Relaxed structures: Ca(001) on MoC(10−11) (tungsten carbide structure)

The metal film is strained to fit the substrate, and the learned potential PET-MAD placed it. DFT then relaxed the substrate's upper half and the film's two nearest planes, with the rest of the film rigid.

The interface (40 C, 24 Ca and 40 Mo atoms), relaxed in r2SCAN+rVV10:
104
Lattice="-7.0479 -2.7121 0 4.1746 -10.8484 0 0 0 29.6489" pbc="T T F"
C -2.913 -10.462 5.5
C 1.133 -10.462 5.5
C -3.957 -7.75 5.5
C 0.089 -7.75 5.5
C -5 -5.038 5.5
C -0.954 -5.038 5.5
C -6.044 -2.326 5.5
C -1.998 -2.326 5.5
Mo -0.745 -9.629 5.747
Mo 3.301 -9.629 5.747
Mo -1.789 -6.916 5.747
Mo 2.257 -6.916 5.747
Mo -2.832 -4.204 5.747
Mo 1.213 -4.204 5.747
Mo -3.876 -1.492 5.747
Mo 0.17 -1.492 5.747
C -0.695 -11.166 7.317
C -1.738 -8.454 7.317
C 2.307 -8.454 7.317
C -2.782 -5.742 7.317
C 1.264 -5.742 7.317
C -3.826 -3.03 7.317
C 0.22 -3.03 7.317
C -0.824 -0.317 7.317
Mo -2.739 -10.396 7.6
Mo 1.307 -10.396 7.6
Mo -3.783 -7.683 7.6
Mo 0.263 -7.683 7.6
Mo -4.826 -4.971 7.6
Mo -0.781 -4.971 7.6
Mo -5.87 -2.259 7.6
Mo -1.824 -2.259 7.6
C -2.68 -11.929 9.179
C -3.724 -9.217 9.179
C 0.322 -9.217 9.179
C -4.767 -6.505 9.179
C -0.722 -6.505 9.179
C -5.811 -3.793 9.179
C -1.765 -3.793 9.179
C -2.809 -1.081 9.179
Mo -0.642 -11.145 9.484
Mo -1.686 -8.433 9.485
Mo 2.359 -8.433 9.49
Mo -2.73 -5.721 9.489
Mo 1.317 -5.72 9.486
Mo -3.773 -3.009 9.488
Mo 0.273 -3.009 9.483
Mo -0.77 -0.296 9.486
C -1.645 -9.973 11.042
C 0.314 -4.552 11.045
C -0.731 -1.835 11.046
C 2.406 -9.971 11.089
C -2.689 -7.26 11.068
C 1.362 -7.26 11.087
C -3.724 -4.546 11.099
C -4.776 -1.839 11.064
Mo -1.72 -3.775 11.347
Mo -2.63 -11.916 11.352
Mo 1.421 -11.897 11.367
Mo -3.678 -9.191 11.354
Mo 0.395 -9.189 11.387
Mo -4.701 -6.472 11.384
Mo -0.661 -6.492 11.365
Mo -5.74 -3.773 11.382
C -1.655 -5.335 12.947
C -6.721 -2.625 12.95
C -2.716 -2.57 12.946
C -3.631 -10.735 12.95
C 0.467 -10.691 12.985
C -4.658 -7.98 12.953
C -0.563 -8.029 12.979
C -5.636 -5.283 13.026
Mo -0.559 -12.585 13.147
Mo -1.617 -9.967 13.1
Mo 0.328 -4.484 13.109
Mo -0.67 -1.877 13.112
Mo 2.526 -9.981 13.201
Mo -2.586 -7.306 13.154
Mo 1.439 -7.168 13.195
Mo -3.608 -4.497 13.22
Ca 0.19 -9.243 15.34
Ca -4.773 -6.896 15.371
Ca -6.104 -3.446 15.385
Ca -3.409 -10.612 15.531
Ca -1.251 -5.666 15.5
Ca -2.657 -1.995 15.492
Ca -0.916 -11.731 18.41
Ca 2.612 -10.379 18.409
Ca -2.308 -8.116 18.41
Ca 1.217 -6.755 18.409
Ca -3.698 -4.499 18.419
Ca -0.172 -3.144 18.421
Ca -3.367 -10.597 21.27
Ca 0.157 -9.241 21.27
Ca -4.759 -6.981 21.27
Ca -1.235 -5.625 21.27
Ca -6.15 -3.365 21.27
Ca -2.626 -2.009 21.27
Ca -0.91 -11.727 24.044
Ca 2.614 -10.371 24.044
Ca -2.301 -8.111 24.044
Ca 1.223 -6.755 24.044
Ca -3.693 -4.495 24.044
Ca -0.169 -3.139 24.044

The substrate's slab alone (40 C and 40 Mo atoms), relaxed in r2SCAN+rVV10:
80
Lattice="-7.0479 -2.7121 0 4.1746 -10.8484 0 0 0 29.6489" pbc="T T F"
C -2.913 -10.462 5.5
C 1.133 -10.462 5.5
C -3.957 -7.75 5.5
C 0.089 -7.75 5.5
C -5 -5.038 5.5
C -0.954 -5.038 5.5
C -6.044 -2.326 5.5
C -1.998 -2.326 5.5
Mo -0.745 -9.629 5.746
Mo 3.301 -9.629 5.746
Mo -1.789 -6.916 5.746
Mo 2.257 -6.916 5.746
Mo -2.832 -4.204 5.746
Mo 1.213 -4.204 5.746
Mo -3.876 -1.492 5.746
Mo 0.17 -1.492 5.746
C -0.695 -11.166 7.317
C -1.738 -8.454 7.317
C 2.307 -8.454 7.317
C -2.782 -5.742 7.317
C 1.264 -5.742 7.317
C -3.826 -3.03 7.317
C 0.22 -3.03 7.317
C -0.824 -0.317 7.317
Mo -2.739 -10.396 7.6
Mo 1.307 -10.396 7.6
Mo -3.783 -7.683 7.6
Mo 0.263 -7.683 7.6
Mo -4.826 -4.971 7.6
Mo -0.781 -4.971 7.6
Mo -5.87 -2.259 7.6
Mo -1.824 -2.259 7.6
C -2.68 -11.929 9.179
C -3.724 -9.217 9.179
C 0.322 -9.217 9.179
C -4.767 -6.505 9.179
C -0.722 -6.505 9.179
C -5.811 -3.793 9.179
C -1.765 -3.793 9.179
C -2.809 -1.081 9.179
Mo -0.638 -11.143 9.493
Mo -1.681 -8.431 9.493
Mo 2.365 -8.431 9.493
Mo -2.725 -5.719 9.493
Mo 1.321 -5.719 9.493
Mo -3.768 -3.007 9.493
Mo 0.277 -3.007 9.493
Mo -0.766 -0.295 9.493
C -1.63 -9.968 11.085
C 2.416 -9.968 11.085
C -2.674 -7.256 11.085
C 1.372 -7.256 11.085
C -3.717 -4.544 11.085
C 0.328 -4.544 11.085
C -4.761 -1.832 11.085
C -0.715 -1.832 11.085
Mo -2.617 -11.905 11.364
Mo -3.661 -9.193 11.364
Mo 0.385 -9.193 11.364
Mo -4.705 -6.481 11.364
Mo -0.659 -6.481 11.364
Mo -5.748 -3.769 11.364
Mo -1.702 -3.769 11.364
Mo -2.746 -1.057 11.364
C -3.606 -10.729 12.942
C 0.439 -10.729 12.942
C -4.65 -8.017 12.942
C -0.604 -8.017 12.942
C -5.694 -5.305 12.942
C -1.648 -5.305 12.942
C -6.737 -2.592 12.942
C -2.692 -2.592 12.942
Mo -1.556 -9.94 13.155
Mo 2.49 -9.94 13.155
Mo -2.6 -7.228 13.155
Mo 1.446 -7.228 13.155
Mo -3.643 -4.516 13.155
Mo 0.402 -4.516 13.155
Mo -4.687 -1.804 13.155
Mo -0.641 -1.804 13.155

The strained film alone (24 Ca atoms), relaxed in r2SCAN+rVV10:
24
Lattice="-7.0479 -2.7121 0 4.1746 -10.8484 0 0 0 29.6489" pbc="T T F"
Ca -0.855 -9.627 15.167
Ca 2.669 -8.271 15.167
Ca -2.247 -6.011 15.167
Ca 1.277 -4.655 15.167
Ca -3.638 -2.395 15.167
Ca -0.114 -1.039 15.167
Ca -1.922 -12.109 17.977
Ca 1.602 -10.753 17.977
Ca -3.314 -8.493 17.977
Ca 0.21 -7.137 17.977
Ca -4.705 -4.877 17.977
Ca -1.181 -3.521 17.977
Ca -0.855 -9.621 20.863
Ca 2.669 -8.265 20.863
Ca -2.247 -6.005 20.863
Ca 1.277 -4.649 20.863
Ca -3.638 -2.389 20.863
Ca -0.114 -1.033 20.863
Ca -1.922 -12.108 23.637
Ca 1.602 -10.752 23.637
Ca -3.313 -8.491 23.637
Ca 0.211 -7.135 23.637
Ca -4.705 -4.875 23.637
Ca -1.181 -3.519 23.637
